Relaxed structures: P41212 TeO2(100) on Fd-3m MgSc2S4(100)

3 cells of TeO2(100) on 2 of MgSc2S4(100), with [001] along [011]; the film is strained by +5.0% and −1.1% in the plane and −4.2% along its normal. The learned potential PET-MAD placed the film on the substrate, for up to three pairs of terminations. DFT then relaxed up to 6 Å on each side of the interface, with the rest of the substrate held and the rest of the film rigid, and the same atoms of each slab alone.

The interface (14 Mg, 96 O, 56 S, 28 Sc and 48 Te atoms), relaxed in r2SCAN+rVV10:
242
Lattice="7.5195 0 0 0 15.0391 0 0 0 51.2" pbc="T T F"
S 5.631 0.377 6.56
S 5.631 7.897 6.56
S 1.776 1.713 7.295
S 1.776 9.232 7.295
Sc 3.732 0.363 7.849
Sc 3.732 7.882 7.849
Mg 7.416 0.268 8.072
Mg 7.416 7.788 8.072
S 3.67 5.584 9.234
S 3.67 13.103 9.234
Sc 1.825 3.394 9.329
Sc 1.825 10.914 9.329
S 0.039 5.493 9.48
S 0.039 13.012 9.48
S 3.916 1.965 9.807
S 7.278 2.042 9.802
Sc 5.59 3.922 9.798
S 3.916 9.484 9.807
S 7.278 9.561 9.802
Sc 5.59 11.442 9.798
Mg 3.811 7.317 11.051
Mg 3.811 14.836 11.051
S 1.825 3.767 12.022
S 1.825 11.287 12.022
Sc 0.116 5.681 12.168
Sc 0.116 13.201 12.168
S 1.787 0.047 12.325
Sc 0.025 1.949 12.277
S 5.797 3.899 12.253
S 5.83 7.513 12.34
S 1.787 7.566 12.325
Sc 0.025 9.469 12.277
S 5.797 11.418 12.253
S 5.83 15.033 12.34
Mg 3.76 3.76 13.562
Mg 3.76 11.279 13.562
S 0 1.769 14.813
S 0 5.751 14.813
S 0 9.288 14.813
S 0 13.27 14.813
Sc 1.88 0 14.892
Sc 5.64 0 14.892
Sc 1.88 7.52 14.892
Sc 5.64 7.52 14.892
S 3.76 1.769 14.97
S 3.76 5.751 14.97
S 3.76 9.288 14.97
S 3.76 13.27 14.97
Mg 0 3.76 16.221
Mg 0 11.279 16.221
S 1.991 0 17.472
S 5.529 0 17.472
S 1.991 7.52 17.472
S 5.529 7.52 17.472
Sc 3.76 1.88 17.55
S 1.991 3.76 17.629
S 5.529 3.76 17.629
Sc 3.76 5.64 17.55
Sc 3.76 9.399 17.55
S 1.991 11.279 17.629
S 5.529 11.279 17.629
Sc 3.76 13.159 17.55
Mg 0 0 18.88
Mg 0 7.52 18.88
S 3.784 1.988 20.11
S 3.789 5.495 20.083
S 0.003 9.612 20.126
S 3.743 13.13 20.147
S 0.031 2.007 20.231
Sc 1.901 3.772 20.171
Sc 5.659 3.767 20.22
S 0.033 5.514 20.23
Sc 1.846 11.424 20.239
Sc 5.628 11.401 20.218
S 3.734 9.58 20.266
S 7.488 13.125 20.357
Mg 3.869 7.407 21.452
Mg 3.718 0.082 21.678
Sc 7.484 9.38 22.562
Sc 0.071 1.868 22.692
S 1.848 3.773 22.664
S 5.831 3.78 22.819
S 5.888 7.509 22.774
S 1.644 11.316 22.837
S 5.746 11.252 22.79
Sc 0.096 5.668 22.869
S 5.767 0.2 22.96
S 1.885 7.658 22.951
Sc 7.365 13.313 23.048
Mg 3.654 10.011 23.098
S 1.751 15.011 23.163
Mg 3.778 4.098 24.204
S 4.08 8.879 25.163
S 3.217 2.089 25.318
S 0.428 5.434 25.321
O 3.871 5.666 25.449
Sc 2.315 7.04 25.531
S 7.218 13.511 25.528
Sc 2.175 14.525 25.921
Te 5.641 0.404 26.319
O 4.192 14.269 26.253
Te 5.455 6.203 26.478
Te 4.707 10.754 26.771
O 1.862 7.668 27.342
O 2.128 12.919 27.257
O 1.763 0.727 27.38
O 5.54 4.629 27.419
O 6.301 10.028 27.472
Te 2.858 2.232 27.741
O 3.468 9.899 27.896
O 6.508 0.039 27.981
O 4.571 1.481 27.961
O 4.485 7.131 27.982
O 4.642 12.18 28.3
Te 3.018 8.144 28.752
Te 6.895 8.464 28.788
Te 3.096 13.202 28.818
Te 6.715 3.272 28.878
Te 6.914 13.359 28.884
O 0.508 4.528 29.324
O 0.829 9.49 29.4
O 2.539 6.27 29.725
O 0.912 14.205 29.666
O 2.624 1.473 29.821
O 2.478 11.633 29.803
O 5.524 8.925 29.976
O 5.368 3.734 30.074
O 5.577 13.841 30.144
O 7.314 1.889 30.262
O 7.306 7.005 30.268
O 7.2 11.827 30.436
Te 1.134 5.826 30.875
Te 1.271 0.884 30.959
Te 1.179 10.909 31.028
Te 4.976 0.553 31.11
Te 4.915 5.539 31.143
Te 4.971 10.618 31.126
O 3.542 9.509 31.713
O 3.518 14.504 31.718
O 3.477 4.52 31.797
O 1.623 2.54 32.195
O 1.623 7.553 32.195
O 1.623 12.566 32.195
O 6.336 0.113 32.328
O 6.336 5.126 32.328
O 6.336 10.139 32.328
O 4.473 1.987 32.624
O 4.473 7 32.624
O 4.473 12.013 32.624
Te 3.078 3.089 33.267
Te 3.078 8.102 33.267
Te 3.078 13.115 33.267
Te 6.824 3.35 33.44
Te 6.824 8.363 33.44
Te 6.824 13.376 33.44
O 0.733 4.478 34.03
O 0.733 9.491 34.03
O 0.733 14.504 34.03
O 2.623 1.376 34.475
O 2.623 6.389 34.475
O 2.623 11.402 34.475
O 5.42 3.813 34.607
O 5.42 8.826 34.607
O 5.42 13.839 34.607
O 7.298 1.932 34.907
O 7.298 6.945 34.907
O 7.298 11.958 34.907
Te 1.172 0.835 35.557
Te 1.172 5.848 35.557
Te 1.172 10.861 35.557
Te 4.939 0.577 35.728
Te 4.939 5.59 35.728
Te 4.939 10.603 35.728
O 3.514 4.451 36.311
O 3.514 9.464 36.311
O 3.514 14.477 36.311
O 1.623 2.54 36.772
O 1.623 7.553 36.772
O 1.623 12.566 36.772
O 6.336 0.113 36.905
O 6.336 5.126 36.905
O 6.336 10.139 36.905
O 4.473 1.987 37.201
O 4.473 7 37.201
O 4.473 12.013 37.201
Te 3.078 3.089 37.844
Te 3.078 8.102 37.844
Te 3.078 13.115 37.844
Te 6.824 3.35 38.017
Te 6.824 8.363 38.017
Te 6.824 13.376 38.017
O 0.733 4.478 38.607
O 0.733 9.491 38.607
O 0.733 14.504 38.607
O 2.623 1.376 39.052
O 2.623 6.389 39.052
O 2.623 11.402 39.052
O 5.42 3.813 39.184
O 5.42 8.826 39.184
O 5.42 13.839 39.184
O 7.311 1.983 39.552
O 7.311 6.996 39.552
O 7.311 12.009 39.552
Te 1.195 0.873 40.19
Te 1.195 5.886 40.19
Te 1.195 10.899 40.19
Te 4.948 0.544 40.324
Te 4.948 5.557 40.324
Te 4.948 10.57 40.324
O 3.535 4.491 41.025
O 3.535 9.504 41.025
O 3.535 14.517 41.025
O 6.376 0.027 41.441
O 1.742 2.489 41.428
O 6.376 5.04 41.441
O 1.742 7.502 41.428
O 6.376 10.053 41.441
O 1.742 12.515 41.428
O 4.57 1.997 41.837
O 4.57 7.01 41.837
O 4.57 12.023 41.837
Te 3.186 3.075 42.542
Te 3.186 8.088 42.542
Te 3.186 13.101 42.542
Te 6.689 3.366 42.712
Te 6.689 8.379 42.712
Te 6.689 13.392 42.712
O 0.654 4.633 43.212
O 0.654 9.646 43.212
O 0.654 14.659 43.212
O 5.298 3.885 43.762
O 5.298 8.898 43.762
O 5.298 13.911 43.762
O 2.692 1.375 43.901
O 2.692 6.388 43.901
O 2.692 11.401 43.901
O 7.47 2.224 44.389
O 7.47 7.237 44.389
O 7.47 12.25 44.389
Te 1.103 0.784 44.672
Te 1.103 5.797 44.672
Te 1.103 10.81 44.672

The strained slab of P41212 TeO2(100) alone (96 O and 48 Te atoms), relaxed in r2SCAN+rVV10:
144
Lattice="7.5195 0 0 0 15.0391 0 0 0 32" pbc="T T F"
Te 4.882 0.615 6.995
Te 4.881 5.628 6.996
Te 4.882 10.64 6.996
O 3.732 4.197 7.253
O 3.734 9.209 7.253
O 3.734 14.223 7.253
O 6.451 0.03 7.774
O 6.45 5.042 7.773
O 6.451 10.055 7.774
O 1.567 2.538 7.902
O 1.569 7.552 7.902
O 1.569 12.564 7.9
O 4.411 1.784 8.432
O 4.411 6.797 8.433
O 4.412 11.81 8.432
Te 2.949 3.06 8.944
Te 2.951 8.074 8.945
Te 2.95 13.086 8.943
Te 6.971 3.347 9.14
Te 6.97 8.36 9.14
Te 6.971 13.373 9.139
O 0.833 4.433 9.816
O 0.833 9.445 9.816
O 0.833 14.458 9.816
O 2.625 1.43 10.245
O 2.624 6.443 10.245
O 2.625 11.456 10.244
O 5.553 3.931 10.269
O 5.553 8.944 10.269
O 5.554 13.957 10.269
O 7.322 1.932 10.63
O 7.322 6.945 10.63
O 7.322 11.958 10.63
Te 1.206 0.874 11.344
Te 1.205 5.887 11.344
Te 1.206 10.9 11.344
Te 4.967 0.564 11.452
Te 4.967 5.577 11.452
Te 4.967 10.59 11.452
O 3.538 4.481 12.058
O 3.538 9.494 12.058
O 3.538 14.507 12.058
O 1.628 2.556 12.54
O 1.628 7.569 12.54
O 1.628 12.582 12.54
O 6.341 0.13 12.674
O 6.341 5.143 12.674
O 6.341 10.155 12.674
O 4.478 2.003 12.97
O 4.478 7.016 12.97
O 4.478 12.029 12.97
Te 3.083 3.105 13.613
Te 3.083 8.118 13.613
Te 3.083 13.131 13.613
Te 6.829 3.367 13.785
Te 6.829 8.38 13.785
Te 6.829 13.393 13.785
O 0.738 4.494 14.376
O 0.738 9.507 14.376
O 0.738 14.52 14.376
O 2.628 1.393 14.821
O 2.628 6.405 14.821
O 2.628 11.419 14.821
O 5.425 3.83 14.952
O 5.425 8.843 14.952
O 5.425 13.856 14.952
O 7.303 1.948 15.253
O 7.303 6.961 15.253
O 7.303 11.974 15.253
Te 1.177 0.851 15.903
Te 1.177 5.864 15.903
Te 1.177 10.877 15.903
Te 4.944 0.593 16.074
Te 4.944 5.606 16.074
Te 4.944 10.619 16.074
O 3.519 4.468 16.656
O 3.519 9.48 16.656
O 3.519 14.493 16.656
O 1.628 2.556 17.117
O 1.628 7.569 17.117
O 1.628 12.582 17.117
O 6.341 0.13 17.25
O 6.341 5.143 17.25
O 6.341 10.155 17.25
O 4.478 2.003 17.547
O 4.478 7.016 17.547
O 4.478 12.029 17.547
Te 3.083 3.105 18.19
Te 3.083 8.118 18.19
Te 3.083 13.131 18.19
Te 6.829 3.367 18.362
Te 6.829 8.38 18.362
Te 6.829 13.393 18.362
O 0.738 4.494 18.953
O 0.738 9.507 18.953
O 0.738 14.52 18.953
O 2.628 1.393 19.398
O 2.628 6.405 19.398
O 2.628 11.419 19.398
O 5.425 3.83 19.529
O 5.425 8.843 19.529
O 5.425 13.856 19.529
O 7.316 1.999 19.898
O 7.316 7.012 19.898
O 7.316 12.025 19.898
Te 1.2 0.889 20.535
Te 1.2 5.902 20.535
Te 1.2 10.915 20.535
Te 4.953 0.56 20.669
Te 4.953 5.573 20.669
Te 4.953 10.586 20.669
O 3.541 4.507 21.37
O 3.541 9.52 21.37
O 3.541 14.533 21.37
O 6.381 0.044 21.787
O 1.747 2.505 21.774
O 6.381 5.057 21.787
O 1.747 7.518 21.774
O 6.381 10.07 21.787
O 1.747 12.531 21.774
O 4.575 2.013 22.183
O 4.575 7.026 22.183
O 4.575 12.039 22.183
Te 3.191 3.092 22.888
Te 3.191 8.105 22.888
Te 3.191 13.118 22.888
Te 6.695 3.382 23.057
Te 6.695 8.395 23.057
Te 6.695 13.408 23.057
O 0.66 4.65 23.557
O 0.66 9.663 23.557
O 0.66 14.676 23.557
O 5.303 3.902 24.108
O 5.303 8.915 24.108
O 5.303 13.928 24.108
O 2.697 1.391 24.247
O 2.697 6.404 24.247
O 2.697 11.417 24.247
O 7.475 2.24 24.734
O 7.475 7.253 24.734
O 7.475 12.266 24.734
Te 1.108 0.8 25.017
Te 1.108 5.813 25.017
Te 1.108 10.826 25.017
